Relaxed surfaces of CaRuO3 (Pnma)

Miller indices refer to the conventional cell with roughly a = 5.5 Å, b = 7.6 Å, c = 5.3 Å. A slab's termination, or an adsorbate's site, needn't be the most stable one. Unless it was free, the lattice is the bulk crystal's, which may come from another functional.

A (131) slab (20 Ca, 60 O and 20 Ru atoms, net moment 36 μB), relaxed in r2SCAN with the first 42 atoms held:
100
Lattice="7.6983 0 0 3.4029 13.8471 0 0 0 26.8013" pbc="T T F"
O 7.448 2.78 11.196
O 5.473 12.233 11.372
Ru 3.552 12.758 11.466
Ru 7.401 12.758 11.466
O 9.329 13.282 11.56
O 3.95 8.889 11.736
Ca 1.82 1.816 11.835
O 4.16 6.053 11.763
Ca 5.548 1.711 11.905
O 1.928 4.349 12.009
O 7.087 8.271 12.146
O 7.86 10.967 12.212
Ru 3.849 4.232 12.529
Ru 7.698 4.232 12.529
O 3.241 11.343 12.846
O 0.612 0.192 12.913
O 5.77 4.114 13.049
Ca 5.878 6.647 13.223
Ca 2.151 6.753 13.153
O 3.539 2.41 13.296
O 7.151 13.422 13.322
O 9.47 9.028 13.498
Ru 3.7 9.553 13.592
Ru 7.55 9.553 13.592
O 5.629 10.077 13.686
O 8.158 2.848 13.889
O 7.948 5.684 13.862
Ca 5.25 12.353 14.031
Ca 9.221 12.458 13.961
O 5.926 1.144 14.135
O 3.386 5.066 14.272
O 4.16 7.762 14.338
Ru 3.998 1.027 14.655
Ru 7.847 1.027 14.655
O 7.239 8.138 14.972
O 8.013 10.834 15.039
O 2.07 0.909 15.175
Ca 2.178 3.442 15.349
Ca 6.149 3.548 15.279
O 3.451 10.216 15.448
O 3.241 13.052 15.422
O 5.77 5.823 15.625
O 3.805 12.279 7.669
O 9.335 10.79 7.948
O 3.481 0.823 7.977
Ru 3.587 10.633 8.454
Ru 7.594 10.561 8.589
O 7.381 3.944 8.688
O 5.64 10.61 8.818
Ca 9.61 13.176 8.822
Ca 5.523 13.068 8.928
O 3.519 5.962 9.09
O 3.411 8.853 9.139
O 5.805 1.591 9.191
Ru 3.806 1.94 9.335
O 7.987 8.889 9.343
Ru 7.649 2.271 9.39
O 1.933 2.643 9.503
O 7.637 12.228 9.546
Ca 5.535 5.013 9.707
Ca 1.665 4.906 9.802
O 5.659 7.441 9.888
O 0.414 0.327 10.02
O 2.949 11.472 10.11
Ru 3.728 7.387 10.277
Ru 7.519 7.439 10.452
O 4.306 3.406 10.745
O 3.57 0.755 10.834
O 1.816 7.264 10.887
O 7.289 5.595 11.122
Ca 9.562 9.736 11.107
Ca 5.765 9.951 11.066
Ru 3.845 6.37 15.75
Ru 7.7 6.383 15.708
O 1.937 6.917 15.847
O 4.252 2.549 15.909
Ca 5.481 9.14 16.132
O 7.824 13.489 16.059
Ca 9.187 9.159 16.226
O 5.577 11.837 16.312
O 8.236 4.561 16.421
O 7.39 1.846 16.46
Ru 7.513 11.567 16.736
Ru 3.613 11.784 16.796
O 3.608 4.918 17.237
O 4.222 7.538 17.247
O 9.442 11.511 17.315
Ca 2.344 0.328 17.369
Ca 6.133 0.212 17.474
O 7.559 7.023 17.505
O 7.217 9.945 17.493
O 2.082 2.585 17.677
Ru 4.052 2.976 17.76
Ru 7.897 3.282 17.847
O 5.914 3.653 17.944
Ca 5.701 5.906 18.024
Ca 1.785 5.958 18.048
O 3.868 13.066 18.117
O 4.337 1.297 18.465
O 8.237 4.456 19.19

A (011) slab (12 Ca, 36 O and 12 Ru atoms, net moment 20 μB), relaxed in r2SCAN:
60
Lattice="5.5477 0 0 0 9.3318 0 0 0 29.5002" pbc="T T F"
O 3.339 9.21 7.931
Ru 2.759 1.433 8.608
O 2.64 3.377 8.867
O 0.987 1.25 9.076
Ca 0.051 3.708 9.133
O 1.488 5.731 9.348
Ca 2.967 7.463 9.319
O 4.279 5.549 9.636
O 4.151 1.58 9.872
Ru 2.744 4.669 10.326
Ru 5.509 0.305 10.419
O 1.598 8.508 10.902
O 1.095 3.697 11.087
O 4.32 8.252 11.215
Ca 0.24 6.389 11.297
Ca 2.494 1.736 11.604
O 3.843 3.587 11.62
O 2.581 6.051 11.779
O 0.216 1.282 12.062
Ru 2.741 7.91 12.44
Ru 5.512 3.19 12.609
O 5.402 5.103 13.191
O 2.937 0.358 13.325
O 1.095 7.594 13.541
O 1.648 2.909 13.696
Ca 3.072 4.791 13.654
Ca 5.202 0.045 13.891
O 3.891 7.254 13.981
O 4.401 2.589 14.141
Ru 5.542 6.355 14.679
Ru 2.768 1.711 14.821
O 1.627 5.477 15.359
O 1.117 0.813 15.519
Ca 2.429 8.021 15.609
Ca 0.298 3.275 15.846
O 4.422 5.157 15.804
O 3.869 0.473 15.96
O 0.163 7.708 16.175
O 2.628 2.963 16.31
Ru 2.738 4.877 16.891
Ru 5.515 0.157 17.06
O 2.989 6.784 17.438
O 5.355 2.015 17.721
O 1.069 4.48 17.88
Ca 5.268 6.331 17.896
Ca 3.014 1.677 18.203
O 1.546 9.146 18.285
O 3.869 4.37 18.413
O 4.372 8.89 18.598
Ru 2.735 7.762 19.081
Ru 5.517 3.397 19.174
O 1.378 6.486 19.628
O 1.505 2.517 19.865
Ca 0.194 0.603 20.181
O 4.262 2.336 20.152
Ca 2.825 4.358 20.367
O 3.761 6.816 20.424
O 5.414 4.69 20.633
Ru 5.533 6.633 20.892
O 0.566 8.188 21.57

A (031) slab (20 Ca, 60 O and 20 Ru atoms, net moment 36 μB), relaxed in r2SCAN:
100
Lattice="5.5477 0 0 0 17.7477 0 0 0 26.5303" pbc="T T F"
Ru 0.181 17.368 8.028
O 1.912 16.944 8.059
Ca 0.367 3.347 8.205
O 4.245 16.44 8.215
O 2.604 2.817 8.275
O 1.052 7.957 8.336
O 0.126 11.736 8.312
Ca 2.379 12.163 8.302
O 4.055 7.607 8.494
O 1.579 5.283 8.731
Ru 5.502 6.567 8.782
Ru 2.804 15.344 8.794
O 5.402 1.272 8.921
O 1.12 14.255 8.853
O 4.436 4.834 9.001
Ca 5.201 9.65 9.135
O 2.916 10.184 9.099
O 3.844 13.685 9.111
Ca 3.075 0.898 9.329
Ru 2.768 4.079 9.687
Ru 5.518 12.941 9.754
Ca 2.483 7.456 10.091
O 1.126 3.246 10.551
O 0.209 6.759 10.647
O 1.66 12.148 10.595
Ca 0.31 16.126 10.621
O 2.614 15.65 10.712
O 3.88 2.762 10.767
Ru 5.54 1.622 10.939
Ru 2.783 10.503 10.937
O 4.43 11.632 10.853
O 1.109 9.415 11.028
O 1.628 0.477 11.056
O 4.38 0.026 11.239
O 2.922 5.392 11.228
O 3.902 8.904 11.29
O 5.382 14.125 11.413
Ca 5.189 4.737 11.56
Ca 3.114 13.609 11.65
Ru 0.006 8.145 12.081
Ru 2.782 16.99 12.145
Ca 2.44 2.549 12.59
Ca 0.338 11.436 12.639
O 0.145 1.993 12.909
O 1.648 7.35 12.863
O 2.625 10.887 12.919
O 1.097 16.186 12.963
O 4.417 6.833 13.085
Ru 2.763 5.755 13.162
O 3.927 15.706 13.195
O 1.153 4.587 13.336
O 1.643 13.459 13.445
Ru 5.537 14.538 13.368
O 2.919 0.552 13.621
O 3.871 4.106 13.568
O 5.399 9.405 13.611
O 4.422 12.943 13.667
Ca 3.112 8.856 13.891
Ca 5.214 17.743 13.941
Ru 0.008 3.303 14.386
Ru 2.78 12.148 14.449
Ca 0.34 6.684 14.88
Ca 2.415 15.555 14.971
O 2.608 6.167 15.118
O 1.128 11.389 15.241
O 1.606 2.518 15.291
O 0.148 14.9 15.303
O 4.402 2.067 15.475
O 3.883 10.878 15.503
Ru 2.766 0.922 15.591
Ru 0.009 9.79 15.593
O 1.656 8.661 15.677
O 5.388 4.642 15.818
O 1.106 17.53 15.763
Ca 3.084 4.166 15.909
O 4.434 8.145 15.935
O 2.983 13.533 15.884
O 3.9 17.047 15.979
Ca 5.256 12.837 16.44
Ru 2.744 7.352 16.776
Ru 5.542 16.214 16.844
Ca 0.301 1.647 17.201
O 1.071 6.607 17.42
O 0.142 10.109 17.432
Ca 2.428 10.643 17.395
O 1.662 15.458 17.53
O 2.628 1.273 17.609
Ru 0.03 4.948 17.737
O 3.894 6.038 17.678
Ru 2.728 13.725 17.748
O 4.353 15.009 17.799
O 1.282 12.686 18.036
Ca 5.152 8.13 18.228
O 2.9 8.556 18.219
O 3.826 12.335 18.194
O 1.471 3.852 18.316
Ca 3.141 16.946 18.325
O 5.378 17.475 18.256
Ru 2.955 2.925 18.502
O 4.686 3.348 18.471

A (100) slab (8 Ca, 24 O and 8 Ru atoms, net moment 16 μB), relaxed in r2SCAN:
40
Lattice="5.3373 0 0 0 7.6548 0 0 0 25.5865" pbc="T T F"
O 1.672 3.984 7.667
O 1.672 7.498 7.667
Ca 2.603 1.914 8.432
O 4.944 5.741 8.401
O 0.335 1.914 8.715
Ru 0.152 3.898 8.681
Ru 0.152 7.585 8.681
Ca 2.702 5.741 8.866
O 3.723 0.284 9.659
O 3.723 3.544 9.659
O 0.978 4.233 10.395
O 0.978 7.25 10.395
Ca 5.169 1.914 11.052
O 3.166 5.741 11.225
O 2.149 1.914 11.391
Ru 2.655 3.846 11.372
Ru 2.655 7.636 11.372
Ca 0.037 5.741 11.866
O 4.287 0.342 12.488
O 4.287 3.485 12.488
O 1.618 4.17 13.098
O 1.618 7.313 13.098
Ca 2.705 1.914 13.72
Ru 5.323 0.018 14.215
Ru 5.323 3.809 14.215
O 4.817 5.741 14.196
O 0.498 1.914 14.362
Ca 2.5 5.741 14.534
O 3.647 0.405 15.192
O 3.647 3.422 15.192
O 1.054 4.111 15.927
O 1.054 7.371 15.927
Ca 0.034 1.914 16.721
Ru 2.821 0.07 16.905
Ru 2.821 3.757 16.905
O 3.004 5.741 16.872
O 2.276 1.914 17.186
Ca 5.271 5.741 17.154
O 4.341 0.157 17.92
O 4.341 3.671 17.92

A (130) slab (20 Ca, 60 O and 20 Ru atoms, net moment 34 μB), relaxed in r2SCAN with the first 37 atoms held:
100
Lattice="5.3373 0 0 0 18.3191 0 0 0 26.5257" pbc="T T F"
O 2.155 10.336 11.188
Ca 2.581 1.344 11.265
O 3.723 14.387 11.35
O 1.615 5.708 11.571
Ru 0 6.882 11.706
Ru 2.669 16.041 11.706
O 3.723 8.055 11.84
Ca 2.756 12.419 12.146
O 1.615 17.695 12.061
O 3.183 3.428 12.223
O 0.514 12.856 12.347
Ca 0.088 3.864 12.424
O 4.283 16.907 12.509
O 1.054 8.228 12.73
Ru 0 0.242 12.865
Ru 2.669 9.402 12.865
O 4.283 10.575 12.999
O 1.054 1.896 13.22
Ca 5.25 14.94 13.305
O 4.823 5.948 13.383
O 2.155 15.376 13.506
Ca 2.581 6.384 13.583
O 3.723 1.108 13.668
O 1.615 10.748 13.889
Ru 2.669 2.762 14.024
Ru 0 11.922 14.024
O 3.723 13.096 14.158
O 1.615 4.416 14.379
O 3.183 8.468 14.542
Ca 2.756 17.46 14.464
Ca 0.088 8.904 14.742
O 0.514 17.896 14.665
O 4.283 3.628 14.827
O 1.054 13.268 15.048
Ru 0 5.282 15.183
Ru 2.669 14.442 15.183
O 4.283 15.616 15.317
O 5.155 7.086 7.222
O 0.158 3.107 7.726
O 3 11.701 7.652
Ca 2.495 3.001 7.762
Ca 5.231 12.021 7.993
O 1.457 16.468 8.051
Ru 5.21 8.416 8.331
O 4.286 0.508 8.452
Ru 2.576 17.805 8.525
O 0.875 10.092 8.636
O 1.663 1.101 8.69
Ca 0.043 5.114 8.695
O 2.342 5.169 8.784
O 4.824 14.116 8.781
O 3.614 9.224 9.033
Ca 2.566 14.558 9.006
Ru 5.276 1.93 9.293
Ru 2.594 10.929 9.273
O 3.631 2.91 9.658
O 1.564 12.65 9.716
Ca 2.753 7.274 9.944
O 3.27 16.645 9.887
O 0.581 7.785 10.008
Ca 0.095 17.097 10.056
O 4.251 11.813 10.164
O 1.028 3.225 10.388
Ru 5.294 13.518 10.52
Ru 2.663 4.357 10.56
O 4.298 5.551 10.65
O 1.057 15.169 10.867
O 4.913 0.871 11.038
Ca 5.26 9.922 11.039
O 1.076 6.954 15.486
Ca 5.189 1.609 15.606
O 4.808 10.969 15.673
O 2.082 2.195 15.82
Ca 2.613 11.355 15.794
O 3.759 6.163 16.034
O 1.598 15.771 16.22
Ru 5.296 16.982 16.409
Ru 2.599 7.849 16.45
O 3.663 18.104 16.477
O 1.517 9.469 16.647
O 3.284 13.448 16.811
Ca 2.744 4.312 16.854
O 0.564 4.661 16.966
O 4.266 8.662 17.146
Ca 0.121 14.064 17.07
Ru 2.549 1.214 17.435
O 1.056 18.284 17.409
Ru 5.186 10.382 17.482
Ca 5.193 6.706 17.911
O 2.137 7.037 18.021
O 4.822 16.061 17.982
O 4.168 1.986 18.059
Ca 2.588 16.39 18.103
O 3.619 11.227 18.2
Ru 5.292 3.379 18.345
O 0.869 11.726 18.366
Ru 2.445 12.664 18.413
O 1.678 2.699 18.483
O 4.317 4.771 18.923
O 1.931 14.335 18.873

A (031) slab (20 Ca, 60 O and 20 Ru atoms, net moment 36 μB), relaxed in r2SCAN with the first 34 atoms held:
100
Lattice="5.5477 0 0 0 17.7477 0 0 0 25.9926" pbc="T T F"
Ca 5.215 8.106 11.039
Ca 3.106 16.98 11.039
Ru 2.774 2.545 11.576
Ru 0 11.419 11.576
Ca 2.441 5.857 12.114
Ca 0.332 14.731 12.114
O 1.122 1.753 12.363
O 0.148 5.314 12.374
O 1.651 10.626 12.363
O 2.626 14.188 12.374
O 3.896 1.247 12.605
O 4.425 10.121 12.605
Ru 0 0.137 12.727
Ru 2.774 9.011 12.727
O 1.122 7.901 12.85
O 1.651 16.775 12.85
O 2.922 3.834 13.081
O 3.896 7.395 13.092
O 5.4 12.708 13.081
O 4.425 16.269 13.092
Ca 5.215 3.291 13.341
Ca 3.106 12.165 13.341
Ru 0 6.603 13.879
Ru 2.774 15.477 13.879
Ca 2.441 1.042 14.416
Ca 0.332 9.916 14.416
O 0.148 0.499 14.676
O 1.651 5.811 14.665
O 2.626 9.373 14.676
O 1.122 14.685 14.665
O 4.425 5.305 14.907
O 3.896 14.179 14.907
Ru 2.774 4.196 15.03
Ru 0 13.069 15.03
Ca 0.385 6.57 7.739
Ca 2.389 15.444 7.739
O 1.701 2.346 7.8
O 2.651 6.101 7.814
O 1.073 11.22 7.8
O 0.122 14.975 7.814
O 4.255 1.993 7.978
O 4.066 10.866 7.978
O 1.61 8.552 8.244
O 1.163 17.426 8.244
Ru 2.799 0.962 8.252
Ru 5.523 9.836 8.252
O 4.467 8.106 8.523
O 3.855 16.98 8.523
Ca 3.113 4.024 8.624
O 5.395 4.594 8.577
Ca 5.209 12.898 8.624
O 2.927 13.468 8.577
Ru 2.796 7.354 9.207
Ru 5.526 16.228 9.207
Ca 0.279 1.852 9.593
Ca 2.495 10.725 9.593
O 2.554 1.204 10.115
O 1.132 6.561 10.079
O 0.22 10.078 10.115
O 1.642 15.435 10.079
O 3.917 6.104 10.339
O 4.404 14.977 10.339
Ru 5.539 4.933 10.404
Ru 2.783 13.807 10.404
O 1.669 3.823 10.512
O 1.105 12.697 10.512
O 4.421 3.317 10.776
O 2.921 8.668 10.763
O 3.901 12.19 10.776
O 5.4 17.541 10.763
O 1.091 3.082 15.21
O 1.683 11.956 15.21
O 3.879 2.554 15.443
O 5.386 7.899 15.352
O 4.442 11.428 15.443
O 2.936 16.773 15.352
Ca 3.108 7.394 15.466
Ca 5.213 16.268 15.466
Ru 0.001 1.729 16.283
Ru 2.773 10.602 16.283
Ca 0.309 4.885 16.653
Ca 2.465 13.759 16.653
O 1.67 0.977 16.94
O 1.104 9.851 16.94
O 2.628 4.53 17.052
O 0.146 13.404 17.052
O 4.394 0.43 17.2
O 3.927 9.304 17.2
Ru 0.063 8.186 17.267
Ru 2.71 17.06 17.267
Ca 3.155 2.455 17.743
O 5.379 2.968 17.721
Ca 5.167 11.329 17.743
O 2.943 11.842 17.721
O 1.495 7.094 17.881
O 1.279 15.968 17.881
Ru 2.974 6.143 18.016
O 4.709 6.57 17.958
Ru 5.347 15.016 18.016
O 3.613 15.443 17.958

A (120) slab (16 Ca, 48 O and 16 Ru atoms, net moment 28 μB), relaxed in r2SCAN:
80
Lattice="5.3373 0 0 0 13.4798 0 0 0 27.3157" pbc="T T F"
O 5.133 1.146 7.048
O 1.211 7.994 7.738
O 3.268 5.416 8.064
Ca 5.325 12.417 8.076
Ru 5.268 2.349 8.288
Ca 0.175 5.956 8.285
O 2.232 12.734 8.308
Ru 5.315 9.175 8.389
O 3.793 10.413 8.383
O 1.059 3.842 8.591
O 3.764 2.922 9.261
O 0.964 10.536 9.303
O 4.627 7.776 9.501
Ru 2.688 4.584 9.564
Ru 2.697 11.488 9.651
Ca 2.695 0.956 9.797
Ca 2.465 8.308 9.829
O 0.551 1.48 9.901
O 4.301 12.651 10.046
O 1.55 6.208 10.205
O 4.242 5.289 10.65
O 1.619 12.595 11.044
O 3.177 10.19 11.111
Ru 5.274 6.918 11.201
Ca 5.24 3.325 11.275
O 2.14 3.64 11.343
Ru 5.323 0.234 11.39
Ca 0.086 10.653 11.522
O 3.715 1.315 11.777
O 1.031 8.546 11.788
O 3.703 7.673 12.15
Ca 2.712 5.591 12.547
O 1.016 1.357 12.648
Ru 2.659 9.254 12.811
O 4.79 12.472 12.847
Ru 2.615 2.486 12.919
O 0.486 5.961 12.864
Ca 2.567 12.883 13.173
O 4.185 3.64 13.256
O 1.601 10.793 13.529
O 4.27 9.975 13.786
O 1.517 3.649 14.06
Ca 5.236 7.885 14.143
Ru 5.284 4.802 14.396
O 3.155 1.328 14.452
O 2.121 8.296 14.468
Ru 5.327 11.515 14.505
O 3.685 5.932 14.668
Ca 0.043 1.698 14.768
O 1.034 13.095 15.165
O 1.047 5.973 15.539
O 3.699 12.222 15.528
Ca 2.755 10.115 15.794
Ru 2.655 7.055 15.926
O 4.809 3.649 15.973
Ca 2.571 3.963 16.041
Ru 2.605 0.37 16.115
O 0.508 10.578 16.204
O 4.288 8.174 16.272
O 1.574 2 16.665
O 4.219 1.081 17.11
O 1.632 8.118 17.27
O 3.219 5.809 17.414
Ca 0.027 6.332 17.519
Ca 5.133 12.46 17.487
Ru 0.028 9.281 17.665
Ru 0.019 2.704 17.752
O 1.959 12.992 17.815
O 3.632 10.232 18.013
O 1.095 4.367 18.055
O 3.728 3.447 18.725
O 1.125 10.355 18.933
Ru 2.646 11.593 18.926
Ca 2.844 1.333 19.03
Ru 2.6 4.939 19.028
O 4.9 8.035 19.008
Ca 2.656 8.351 19.239
O 0.6 1.872 19.252
O 3.88 12.775 19.577
O 2.465 6.143 20.268
